Relaxed structures from a DFT study of Mg at the coincidence interface of Cu(111) with Si-terminated 3C-SiC(111)

They can include metastable forms and reference structures, such as a clean host or a free molecule. Learned potentials proposed many of the starting structures, and made any amorphous part.

A periodic cell (C36Cu90MgSi36), relaxed in r2SCAN with the first 31 atoms held:
163
Lattice="8.8487 2.1895 0 -6.3205 6.5684 0 0 0 24.6907" pbc="T T T"
Si -6.311 6.565 21.035
Si -2.102 2.193 21.056
Si 0.854 2.906 21.062
Si 3.801 3.646 21.059
Si -4.214 4.379 21.062
Si -1.255 5.106 21.078
Si 1.691 5.828 21.056
Si -3.354 7.295 21.056
Si -0.404 8.031 21.062
C 4.23 1.941 21.624
C 2.111 4.128 21.624
C 5.064 4.869 21.624
C 1.278 1.195 21.674
C 7.186 2.686 21.674
C -0.829 3.401 21.689
C -2.945 5.589 21.689
C 0.008 6.327 21.689
C 2.941 7.057 21.674
Cu 1.317 2.078 23.549
Cu -1.25 2.238 23.498
Cu 6.401 2.279 23.549
Cu -0.014 4.308 23.487
Cu -2.566 4.429 23.487
Cu -3.741 6.535 23.498
Cu 1.226 6.544 23.498
Cu -6.311 6.565 23.499
Cu -1.185 6.579 23.487
Cu 3.686 6.581 23.549
Cu 3.895 2.175 23.578
Cu 2.481 4.3 23.578
Cu 5.029 4.463 23.578
Cu -0.008 1.453 0.895
Cu 2.559 1.46 0.907
Cu 5.101 1.457 0.901
Cu 1.257 3.618 0.9
Cu 3.803 3.648 0.92
Cu -1.279 3.651 0.872
Cu 6.319 3.663 0.907
Cu 0.02 5.813 0.872
Cu 2.531 5.819 0.906
Cu -5.04 5.856 0.895
Cu -2.501 5.856 0.872
Cu 5.051 5.867 0.9
Cu 1.288 8.013 0.895
Cu -1.248 5.107 2.94
Cu 1.278 0.736 2.954
Cu -2.523 2.926 2.956
Cu 0.001 2.914 2.952
Cu 2.543 2.915 2.973
Cu 5.076 2.917 2.973
Cu 7.597 2.913 2.954
Cu -3.773 5.123 2.951
Cu 1.279 5.096 2.955
Cu 3.806 5.112 2.973
Cu -2.5 7.301 2.955
Cu 0.028 7.287 2.951
Cu 2.552 7.298 2.954
Cu -1.258 2.179 5.003
Cu 1.275 2.192 5.019
Cu 3.817 2.189 5.028
Cu 6.341 2.178 5.019
Cu -2.51 4.382 5.012
Cu 0.017 4.373 5.013
Cu 2.548 4.369 5.029
Cu 5.071 4.379 5.029
Cu -6.3 6.568 5.005
Cu -3.773 6.583 5.002
Cu -1.237 6.566 5.012
Cu 1.301 6.56 5.003
Cu 3.821 6.571 5.018
Cu 0.014 1.451 7.055
Cu 2.551 1.474 7.076
Cu 5.086 1.45 7.098
Cu -1.248 3.623 7.056
Cu 1.279 3.645 7.098
Cu 3.816 3.645 7.107
Cu 6.33 3.637 7.077
Cu -5.032 5.846 7.053
Cu 0.051 5.841 7.054
Cu 2.569 5.827 7.075
Cu 5.085 5.843 7.098
Cu -2.52 5.856 7.055
Cu 1.298 8.02 7.054
Cu 1.296 0.729 9.104
Cu 0.038 2.868 9.144
Cu 7.607 2.918 9.104
Cu -3.809 5.121 9.141
Cu 0.065 7.327 9.143
Cu 2.558 7.289 9.102
Cu -2.543 2.883 9.158
Cu 2.561 2.923 9.182
Cu 5.076 2.915 9.183
Mg -1.235 5.105 9.2
Cu 1.343 5.084 9.156
Cu 3.826 5.098 9.181
Cu -2.507 7.349 9.157
Cu -6.295 6.565 11.117
Cu 6.349 2.136 11.221
Cu -1.298 2.166 11.183
Cu 1.248 2.211 11.22
Cu 1.343 6.52 11.178
Cu -3.752 6.632 11.178
Cu 3.866 6.592 11.214
Cu 0.032 4.345 11.339
Cu -2.526 4.393 11.337
Cu -1.209 6.583 11.337
Cu 3.809 2.197 11.358
Cu 2.573 4.381 11.351
Cu 5.084 4.363 11.357
Si 2.947 0.735 13.449
Si 6.75 4.363 13.45
Si 1.706 5.841 13.449
Si -6.313 6.565 13.442
Si 0.844 2.935 13.459
Si 3.801 3.647 13.476
Si -4.185 4.374 13.459
Si -1.255 5.105 13.451
Si -0.425 8.009 13.459
C 1.264 1.222 14.106
C 4.216 1.941 14.12
C 7.168 2.661 14.106
C -0.843 3.402 14.118
C 2.116 4.139 14.121
C 5.071 4.859 14.121
C -2.937 5.601 14.117
C 0.014 6.314 14.118
C 2.97 7.054 14.106
Si 1.269 1.218 16.001
Si 4.218 1.943 16.017
Si 7.17 2.668 16.002
Si -0.838 3.402 16.012
Si 2.118 4.136 16.018
Si 5.067 4.859 16.018
Si -2.94 5.596 16.012
Si 0.011 6.319 16.012
Si 2.964 7.053 16.001
C -0.417 1.698 16.629
C 2.533 2.43 16.637
C 5.488 3.157 16.637
C -2.521 3.892 16.641
C 0.428 4.617 16.641
C 3.382 5.352 16.637
C -4.626 6.084 16.628
C -1.674 6.809 16.641
C 1.276 7.536 16.629
Si -0.414 1.7 18.522
Si 2.537 2.428 18.533
Si 5.487 3.16 18.533
Si -2.522 3.892 18.538
Si 0.429 4.616 18.538
Si 3.379 5.35 18.533
Si -4.626 6.08 18.522
Si -1.673 6.809 18.538
Si 1.274 7.537 18.522
C 3.801 3.646 19.146
C -6.312 6.565 19.143
C -2.093 2.189 19.152
C 0.848 2.908 19.155
C -4.21 4.383 19.155
C -1.255 5.106 19.171
C 1.69 5.839 19.153
C -3.363 7.29 19.152
C -0.404 8.026 19.155

A periodic cell (C36Cu90MgSi36), relaxed in r2SCAN with the first 31 atoms held:
163
Lattice="8.8487 2.1895 0 -6.3205 6.5684 0 0 0 24.6907" pbc="T T T"
Si -6.311 6.565 21.035
Si -2.102 2.193 21.056
Si 0.854 2.906 21.062
Si 3.801 3.646 21.059
Si -4.214 4.379 21.062
Si -1.255 5.106 21.078
Si 1.691 5.828 21.056
Si -3.354 7.295 21.056
Si -0.404 8.031 21.062
C 4.23 1.941 21.624
C 2.111 4.128 21.624
C 5.064 4.869 21.624
C 1.278 1.195 21.674
C 7.186 2.686 21.674
C -0.829 3.401 21.689
C -2.945 5.589 21.689
C 0.008 6.327 21.689
C 2.941 7.057 21.674
Cu 1.317 2.078 23.549
Cu -1.25 2.238 23.498
Cu 6.401 2.279 23.549
Cu -0.014 4.308 23.487
Cu -2.566 4.429 23.487
Cu -3.741 6.535 23.498
Cu 1.226 6.544 23.498
Cu -6.311 6.565 23.499
Cu -1.185 6.579 23.487
Cu 3.686 6.581 23.549
Cu 3.895 2.175 23.578
Cu 2.481 4.3 23.578
Cu 5.029 4.463 23.578
Cu 0.008 1.401 0.899
Cu 2.571 1.406 0.904
Cu 5.114 1.407 0.898
Cu -1.263 3.601 0.875
Cu 1.272 3.566 0.898
Cu 3.817 3.597 0.915
Cu 6.335 3.614 0.909
Cu -5.027 5.802 0.899
Cu -2.488 5.805 0.874
Cu 0.034 5.764 0.872
Cu 2.546 5.769 0.906
Cu 5.067 5.816 0.904
Cu 1.302 7.963 0.897
Cu -1.219 5.009 2.947
Cu 1.31 0.63 2.96
Cu -2.489 2.827 2.961
Cu 0.032 2.814 2.955
Cu 2.571 2.813 2.965
Cu 5.104 2.818 2.969
Cu 7.627 2.817 2.962
Cu -3.745 5.022 2.956
Cu 1.304 4.997 2.953
Cu 3.835 5.011 2.965
Cu -2.472 7.198 2.954
Cu 0.053 7.191 2.952
Cu 2.575 7.197 2.958
Cu -1.21 2.043 5.023
Cu 1.323 2.036 5.014
Cu 3.859 2.038 5.019
Cu 6.383 2.038 5.019
Cu -2.466 4.238 5.024
Cu 0.06 4.223 5.019
Cu 2.59 4.22 5.012
Cu 5.117 4.235 5.019
Cu -3.719 6.425 5.016
Cu -1.195 6.418 5.023
Cu 1.327 6.409 5.01
Cu 3.857 6.417 5.008
Cu 2.592 8.606 5.011
Cu -4.968 5.632 7.043
Cu 0.076 1.256 7.061
Cu 2.619 1.264 7.078
Cu 1.344 3.435 7.074
Cu -1.192 3.456 7.089
Cu 3.878 3.453 7.076
Cu 6.392 3.458 7.079
Cu 0.084 5.628 7.081
Cu 2.607 5.625 7.06
Cu 5.133 5.646 7.085
Cu -2.436 5.651 7.103
Cu -1.179 7.834 7.092
Cu 1.345 7.822 7.053
Cu 1.371 0.454 9.08
Cu 0.079 2.655 9.132
Cu 2.646 2.679 9.143
Cu 7.667 2.67 9.102
Cu 1.362 4.82 9.138
Cu -3.675 4.878 9.141
Cu 3.883 4.871 9.146
Cu 0.115 7.032 9.12
Cu 2.634 7.039 9.081
Cu -2.456 2.687 9.155
Cu 5.151 2.686 9.16
Cu -1.152 4.851 9.181
Cu -2.412 7.076 9.184
Cu 1.432 6.227 11.142
Cu 2.57 8.434 11.112
Cu 6.405 1.831 11.171
Cu -1.273 1.869 11.191
Cu -1.101 6.227 11.249
Cu -3.614 6.253 11.249
Cu 3.96 6.339 11.178
Mg 1.37 1.804 11.29
Cu 0.134 4.047 11.299
Cu -2.388 4.079 11.291
Cu 2.695 4.12 11.298
Cu 5.141 4.091 11.284
Cu 3.962 1.88 11.4
Si -0.02 0.057 13.423
Si -2.108 2.237 13.443
Si -4.206 4.43 13.444
Si -1.278 5.152 13.448
Si 2.956 0.771 13.467
Si 5.894 1.489 13.457
Si 0.808 3.065 13.518
Si 3.794 3.686 13.468
Si 1.702 5.897 13.452
C 1.252 1.304 14.052
C 4.216 1.985 14.126
C 7.154 2.719 14.106
C 2.122 4.209 14.145
C 5.056 4.912 14.111
C -2.954 5.644 14.126
C 0.003 6.359 14.111
C 2.958 7.12 14.103
C -0.878 3.466 14.155
Si 1.261 1.266 15.983
Si 4.217 1.977 16.02
Si 7.16 2.707 15.999
Si -0.854 3.447 16.032
Si 2.116 4.181 16.03
Si 5.058 4.9 16.013
Si -2.95 5.633 16.016
Si 0.003 6.354 16.009
Si 2.953 7.096 15.996
C -0.422 1.735 16.624
C 2.529 2.465 16.631
C 5.481 3.195 16.636
C 0.423 4.653 16.648
C 3.377 5.396 16.642
C -4.637 6.129 16.619
C -1.68 6.841 16.642
C 1.267 7.573 16.626
C -2.536 3.93 16.652
Si -0.416 1.72 18.521
Si 2.533 2.448 18.531
Si 5.483 3.182 18.532
Si -2.529 3.914 18.543
Si 0.425 4.638 18.542
Si 3.375 5.374 18.535
Si -4.632 6.105 18.518
Si -1.677 6.829 18.539
Si 1.268 7.559 18.52
C 0.004 0.015 19.142
C 3.797 3.666 19.145
C 2.954 0.74 19.151
C 5.912 1.477 19.155
C -2.096 2.207 19.152
C 0.845 2.927 19.155
C -4.215 4.406 19.157
C -1.259 5.124 19.173
C 1.686 5.859 19.154

A periodic cell (C36Cu90MgSi36), relaxed in r2SCAN with the first 31 atoms held:
163
Lattice="8.8487 2.1895 0 -6.3205 6.5684 0 0 0 24.6907" pbc="T T T"
Si -6.311 6.565 21.035
Si -2.102 2.193 21.056
Si 0.854 2.906 21.062
Si 3.801 3.646 21.059
Si -4.214 4.379 21.062
Si -1.255 5.106 21.078
Si 1.691 5.828 21.056
Si -3.354 7.295 21.056
Si -0.404 8.031 21.062
C 4.23 1.941 21.624
C 2.111 4.128 21.624
C 5.064 4.869 21.624
C 1.278 1.195 21.674
C 7.186 2.686 21.674
C -0.829 3.401 21.689
C -2.945 5.589 21.689
C 0.008 6.327 21.689
C 2.941 7.057 21.674
Cu 1.317 2.078 23.549
Cu -1.25 2.238 23.498
Cu 6.401 2.279 23.549
Cu -0.014 4.308 23.487
Cu -2.566 4.429 23.487
Cu -3.741 6.535 23.498
Cu 1.226 6.544 23.498
Cu -6.311 6.565 23.499
Cu -1.185 6.579 23.487
Cu 3.686 6.581 23.549
Cu 3.895 2.175 23.578
Cu 2.481 4.3 23.578
Cu 5.029 4.463 23.578
Cu 0.005 1.442 0.897
Cu 2.57 1.447 0.905
Cu 5.112 1.447 0.902
Cu -1.265 3.641 0.874
Cu 1.269 3.607 0.899
Cu 3.816 3.637 0.916
Cu 6.333 3.654 0.907
Cu -5.03 5.845 0.895
Cu -2.49 5.846 0.874
Cu 0.031 5.804 0.873
Cu 2.542 5.808 0.903
Cu 5.065 5.858 0.898
Cu 1.299 8.003 0.897
Cu -1.224 5.089 2.943
Cu 1.303 0.711 2.957
Cu -2.496 2.908 2.956
Cu 0.027 2.894 2.952
Cu 2.568 2.892 2.966
Cu 5.1 2.897 2.972
Cu 7.62 2.896 2.958
Cu -3.752 5.105 2.95
Cu 1.302 5.076 2.952
Cu 3.834 5.092 2.963
Cu -2.477 7.279 2.96
Cu 0.049 7.268 2.957
Cu 2.569 7.272 2.952
Cu -1.22 2.16 5.011
Cu 1.315 2.155 5.009
Cu 3.853 2.158 5.028
Cu 6.377 2.154 5.024
Cu 0.053 4.343 5.012
Cu 2.595 4.342 5.005
Cu -2.482 4.362 5.009
Cu 5.112 4.351 5.024
Cu -6.269 6.524 4.996
Cu -3.732 6.549 5.018
Cu -1.202 6.536 5.028
Cu 1.32 6.52 5.014
Cu 3.85 6.539 5.008
Cu 0.062 1.389 7.03
Cu 2.6 1.433 7.092
Cu 5.136 1.422 7.098
Cu -1.222 3.622 7.059
Cu 1.36 3.608 7.051
Cu 3.875 3.607 7.098
Cu 6.39 3.615 7.088
Cu -4.98 5.796 7.052
Cu -2.458 5.815 7.091
Cu 0.073 5.774 7.097
Cu 2.608 5.785 7.063
Cu 5.117 5.804 7.082
Cu 1.335 7.963 7.054
Cu 1.384 0.646 9.109
Cu 7.636 2.814 9.101
Cu -3.693 5.064 9.136
Cu 1.377 5.069 9.148
Cu 0.097 7.222 9.142
Cu 2.636 7.244 9.095
Cu -2.511 2.869 9.165
Mg 0.078 2.855 9.172
Cu 2.67 2.864 9.19
Cu 5.149 2.87 9.183
Cu -1.199 5.09 9.181
Cu 3.863 5.057 9.163
Cu -2.419 7.271 9.17
Cu -6.246 6.519 11.112
Cu 6.389 2.048 11.214
Cu -1.276 2.057 11.238
Cu 1.424 6.476 11.177
Cu 3.948 6.541 11.188
Cu -3.695 6.558 11.195
Cu 1.332 2.118 11.296
Cu -2.416 4.331 11.262
Cu 0.101 4.318 11.341
Cu 2.635 4.316 11.316
Cu 5.132 4.305 11.346
Cu -1.147 6.482 11.28
Cu 3.88 2.116 11.386
Si 8.839 2.197 13.442
Si -4.198 4.388 13.449
Si -1.271 5.115 13.443
Si 2.933 0.746 13.453
Si 0.825 2.954 13.471
Si 3.793 3.658 13.471
Si 6.734 4.374 13.465
Si 1.692 5.848 13.45
Si -0.435 8.013 13.458
C 1.249 1.235 14.104
C 4.207 1.95 14.116
C 7.153 2.668 14.112
C -0.859 3.415 14.125
C 2.107 4.149 14.122
C 5.056 4.875 14.121
C -2.95 5.612 14.114
C 0 6.32 14.118
C 2.957 7.064 14.103
Si 1.26 1.227 16.003
Si 4.212 1.95 16.016
Si 7.161 2.673 16.005
Si -0.847 3.411 16.017
Si 2.11 4.143 16.019
Si 5.057 4.869 16.017
Si -2.949 5.604 16.009
Si 0.001 6.325 16.012
Si 2.954 7.06 15.999
C -0.425 1.705 16.63
C 2.527 2.436 16.636
C 5.479 3.165 16.636
C -2.53 3.901 16.642
C 0.421 4.623 16.642
C 3.373 5.36 16.638
C -4.635 6.091 16.627
C -1.682 6.815 16.64
C 1.268 7.542 16.63
Si -0.419 1.704 18.523
Si 2.532 2.432 18.532
Si 5.483 3.164 18.532
Si -2.527 3.897 18.538
Si 0.424 4.62 18.539
Si 3.374 5.354 18.533
Si -4.631 6.084 18.521
Si -1.678 6.813 18.537
Si 1.269 7.541 18.523
C 3.797 3.65 19.146
C -6.316 6.569 19.143
C -2.098 2.193 19.152
C 0.844 2.912 19.155
C -4.214 4.387 19.155
C -1.259 5.109 19.171
C 1.686 5.842 19.154
C -3.367 7.293 19.152
C -0.409 8.03 19.155

A slab (C36Cu91MgSi36, net moment 4.2 μB), relaxed in r2SCAN with the first 31 atoms held:
164
Lattice="8.8487 2.1895 0 -6.3205 6.5684 0 0 0 35.41" pbc="T T F"
Si -2.102 2.193 14.074
Si 0.854 2.906 14.081
Si 3.801 3.646 14.077
Si -4.214 4.379 14.081
Si -1.255 5.105 14.096
Si 1.691 5.828 14.074
Si -6.311 6.565 14.053
Si -3.354 7.295 14.074
Si -0.404 8.031 14.081
C 4.23 1.941 14.643
C 2.111 4.127 14.643
C 5.064 4.869 14.643
C 1.278 1.195 14.693
C 7.186 2.686 14.693
C -0.829 3.401 14.708
C -2.944 5.589 14.708
C 0.008 6.327 14.708
C 2.941 7.057 14.693
Cu -1.25 2.238 16.516
Cu -0.014 4.308 16.505
Cu -2.566 4.429 16.505
Cu -3.741 6.535 16.516
Cu 1.226 6.544 16.516
Cu -6.311 6.565 16.517
Cu -1.185 6.579 16.505
Cu 1.317 2.078 16.568
Cu 3.895 2.175 16.596
Cu 6.401 2.278 16.568
Cu 2.481 4.3 16.596
Cu 5.029 4.463 16.596
Cu 3.686 6.581 16.568
Mg 2.134 4.148 4.42
Si 0.893 2.957 6.362
Si 3.752 3.637 6.379
Si 1.684 5.786 6.375
Si -4.196 4.383 6.466
Si -1.249 5.126 6.474
Si -3.34 7.3 6.475
Si -0.451 7.987 6.471
Si -2.102 2.213 6.795
Si -6.285 6.56 6.79
C 7.164 2.665 7.042
C 1.283 1.232 7.072
C 4.222 1.953 7.107
C -0.815 3.412 7.077
C 5.046 4.858 7.077
C -2.939 5.593 7.102
C 0.019 6.319 7.106
C 2.953 7.033 7.071
C 2.116 4.133 7.176
Si 1.286 1.222 9.023
Si 4.217 1.938 9.002
Si -0.825 3.415 9.028
Si 2.112 4.129 9.004
Si 5.056 4.867 9.027
Si -2.936 5.596 9.014
Si 0.005 6.315 9
Si 2.962 7.042 9.02
Si 7.167 2.668 9.066
C -0.409 1.702 9.626
C 2.541 2.428 9.641
C 5.482 3.159 9.629
C -2.519 3.891 9.635
C 0.43 4.622 9.645
C 3.378 5.349 9.637
C -4.627 6.078 9.626
C -1.674 6.808 9.636
C 1.273 7.532 9.625
Si -0.41 1.702 11.546
Si 2.538 2.424 11.545
Si 3.38 5.351 11.548
Si -4.623 6.078 11.538
Si -1.675 6.807 11.546
Si 1.271 7.536 11.543
Si 5.485 3.16 11.551
Si -2.521 3.894 11.552
Si 0.425 4.617 11.55
C 3.8 3.646 12.147
C -6.311 6.564 12.146
C -2.093 2.188 12.154
C 0.851 2.91 12.16
C -4.209 4.381 12.161
C -1.256 5.106 12.177
C 1.69 5.838 12.155
C -3.362 7.288 12.159
C -0.406 8.026 12.158
Cu -0.008 1.45 18.612
Cu 2.556 1.457 18.619
Cu 5.099 1.454 18.613
Cu -1.278 3.649 18.587
Cu 1.256 3.616 18.612
Cu 3.802 3.644 18.627
Cu 6.32 3.66 18.62
Cu 0.019 5.812 18.586
Cu 2.53 5.816 18.62
Cu -5.043 5.852 18.612
Cu -2.504 5.854 18.586
Cu 5.051 5.863 18.613
Cu 1.288 8.011 18.612
Cu 1.27 0.724 20.68
Cu -2.525 2.917 20.676
Cu -0.004 2.907 20.672
Cu 2.533 2.909 20.686
Cu 5.068 2.908 20.688
Cu 7.591 2.908 20.681
Cu -3.783 5.112 20.673
Cu -1.257 5.101 20.66
Cu 1.269 5.093 20.674
Cu 3.801 5.103 20.688
Cu -2.513 7.291 20.674
Cu 0.017 7.282 20.673
Cu 2.539 7.289 20.681
Cu -1.264 2.177 22.739
Cu 1.263 2.176 22.741
Cu 3.796 2.176 22.74
Cu 6.327 2.173 22.741
Cu -2.524 4.369 22.735
Cu 0 4.365 22.735
Cu 2.53 4.367 22.74
Cu 5.061 4.367 22.74
Cu -3.786 6.558 22.739
Cu -1.257 6.554 22.735
Cu 1.269 6.552 22.739
Cu 3.798 6.559 22.741
Cu 2.532 8.744 22.744
Cu -0.002 1.448 24.804
Cu 2.528 1.449 24.803
Cu 5.057 1.447 24.805
Cu -1.265 3.637 24.803
Cu 1.263 3.637 24.804
Cu 3.792 3.637 24.803
Cu 6.32 3.636 24.804
Cu -5.054 5.828 24.805
Cu -2.527 5.827 24.803
Cu 0.001 5.825 24.805
Cu 2.529 5.827 24.805
Cu 5.057 5.827 24.804
Cu 1.265 8.014 24.806
Cu 1.259 0.713 26.86
Cu -2.532 2.9 26.861
Cu -0.005 2.901 26.86
Cu 2.525 2.9 26.861
Cu 5.052 2.9 26.862
Cu 7.579 2.899 26.861
Cu -3.794 5.09 26.861
Cu -1.267 5.089 26.861
Cu 1.262 5.089 26.862
Cu 3.79 5.09 26.862
Cu -2.532 7.279 26.861
Cu -0.004 7.278 26.862
Cu 2.527 7.28 26.861
Cu -1.268 2.168 28.902
Cu 1.26 2.17 28.902
Cu 3.788 2.169 28.903
Cu 6.316 2.168 28.904
Cu -2.531 4.358 28.903
Cu -0.003 4.359 28.904
Cu 2.526 4.359 28.904
Cu 5.053 4.358 28.904
Cu -3.797 6.548 28.901
Cu -1.268 6.548 28.904
Cu 1.261 6.548 28.904
Cu 3.79 6.548 28.903
Cu 2.524 8.737 28.902

A slab (C36Cu91MgSi36, net moment 1.8 μB), relaxed in r2SCAN with the first 31 atoms held:
164
Lattice="8.8487 2.1895 0 -6.3205 6.5684 0 0 0 35.41" pbc="T T F"
Si -2.102 2.193 14.074
Si 0.854 2.906 14.081
Si 3.801 3.646 14.077
Si -4.214 4.379 14.081
Si -1.255 5.105 14.096
Si 1.691 5.828 14.074
Si -6.311 6.565 14.053
Si -3.354 7.295 14.074
Si -0.404 8.031 14.081
C 4.23 1.941 14.643
C 2.111 4.127 14.643
C 5.064 4.869 14.643
C 1.278 1.195 14.693
C 7.186 2.686 14.693
C -0.829 3.401 14.708
C -2.944 5.589 14.708
C 0.008 6.327 14.708
C 2.941 7.057 14.693
Cu -1.25 2.238 16.516
Cu -0.014 4.308 16.505
Cu -2.566 4.429 16.505
Cu -3.741 6.535 16.516
Cu 1.226 6.544 16.516
Cu -6.311 6.565 16.517
Cu -1.185 6.579 16.505
Cu 1.317 2.078 16.568
Cu 3.895 2.175 16.596
Cu 6.401 2.278 16.568
Cu 2.481 4.3 16.596
Cu 5.029 4.463 16.596
Cu 3.686 6.581 16.568
Mg 1.253 7.521 4.342
Si 2.502 8.72 6.339
Si 1.687 5.866 6.356
Si -0.382 8.016 6.356
Si 3.813 3.657 6.47
Si 6.74 4.331 6.486
Si -1.216 5.143 6.479
Si 4.6 6.557 6.486
Si 0.858 2.93 6.808
Si -3.347 7.301 6.808
C 1.26 1.2 7.043
C 4.242 1.952 7.073
C 7.177 2.664 7.128
C -0.846 3.405 7.063
C 2.125 4.151 7.072
C 5.068 4.865 7.105
C -2.938 5.581 7.062
C 0.018 6.33 7.136
C 2.95 7.056 7.128
Si 4.237 1.946 9.03
Si 7.172 2.66 8.991
Si -0.833 3.406 9.036
Si 2.119 4.145 9.03
Si 5.06 4.858 9.009
Si -2.936 5.595 9.036
Si 0.017 6.329 9
Si 2.946 7.052 8.991
Si 1.266 1.206 9.057
C -0.418 1.698 9.63
C 2.539 2.43 9.631
C 5.493 3.162 9.633
C -2.521 3.889 9.625
C 0.429 4.621 9.64
C 3.382 5.354 9.633
C -4.627 6.072 9.63
C -1.672 6.808 9.641
C 1.274 7.539 9.639
Si -0.412 1.699 11.543
Si 5.486 3.159 11.544
Si 3.376 5.347 11.544
Si -4.626 6.078 11.543
Si 1.272 7.537 11.533
Si 2.54 2.429 11.552
Si -2.52 3.892 11.553
Si 0.431 4.617 11.553
Si -1.672 6.81 11.553
C -6.312 6.565 12.15
C -2.093 2.189 12.152
C 0.85 2.91 12.16
C 3.802 3.647 12.151
C -4.209 4.379 12.155
C -1.255 5.105 12.173
C 1.691 5.839 12.159
C -3.363 7.289 12.158
C -0.405 8.027 12.161
Cu -0.008 1.45 18.612
Cu 2.555 1.457 18.619
Cu 5.099 1.454 18.613
Cu -1.279 3.649 18.587
Cu 1.256 3.616 18.612
Cu 3.802 3.644 18.628
Cu 6.32 3.66 18.62
Cu 0.018 5.812 18.586
Cu 2.53 5.816 18.62
Cu -5.043 5.852 18.612
Cu -2.504 5.853 18.586
Cu 5.051 5.863 18.613
Cu 1.288 8.01 18.612
Cu 1.27 0.724 20.68
Cu -2.525 2.917 20.676
Cu -0.004 2.907 20.672
Cu 2.533 2.909 20.686
Cu 5.067 2.908 20.687
Cu 7.591 2.907 20.681
Cu -3.783 5.112 20.673
Cu -1.257 5.101 20.66
Cu 1.269 5.093 20.674
Cu 3.801 5.103 20.688
Cu -2.513 7.291 20.674
Cu 0.017 7.282 20.673
Cu 2.539 7.289 20.681
Cu -1.264 2.176 22.739
Cu 1.263 2.176 22.741
Cu 3.796 2.176 22.74
Cu 6.327 2.173 22.741
Cu -2.524 4.369 22.735
Cu -0.001 4.364 22.735
Cu 2.53 4.367 22.74
Cu 5.061 4.367 22.74
Cu -3.786 6.558 22.739
Cu -1.258 6.554 22.735
Cu 1.269 6.552 22.739
Cu 3.798 6.559 22.741
Cu 2.532 8.744 22.744
Cu -0.002 1.448 24.804
Cu 2.527 1.448 24.803
Cu 5.056 1.447 24.805
Cu -1.266 3.637 24.803
Cu 1.263 3.637 24.804
Cu 3.792 3.637 24.803
Cu 6.319 3.635 24.804
Cu -5.055 5.828 24.805
Cu -2.527 5.827 24.803
Cu 0 5.825 24.804
Cu 2.529 5.827 24.805
Cu 5.056 5.827 24.803
Cu 1.264 8.014 24.806
Cu 1.259 0.712 26.86
Cu -2.532 2.9 26.861
Cu -0.005 2.901 26.86
Cu 2.525 2.9 26.861
Cu 5.052 2.9 26.862
Cu 7.579 2.899 26.861
Cu -3.795 5.09 26.86
Cu -1.268 5.089 26.861
Cu 1.261 5.089 26.862
Cu 3.789 5.09 26.862
Cu -2.533 7.279 26.861
Cu -0.004 7.277 26.862
Cu 2.526 7.28 26.861
Cu -1.268 2.168 28.902
Cu 1.26 2.17 28.902
Cu 3.788 2.169 28.903
Cu 6.316 2.168 28.903
Cu -2.532 4.358 28.903
Cu -0.003 4.359 28.903
Cu 2.525 4.359 28.904
Cu 5.053 4.358 28.904
Cu -3.797 6.548 28.901
Cu -1.268 6.547 28.904
Cu 1.261 6.548 28.903
Cu 3.789 6.548 28.903
Cu 2.523 8.737 28.902
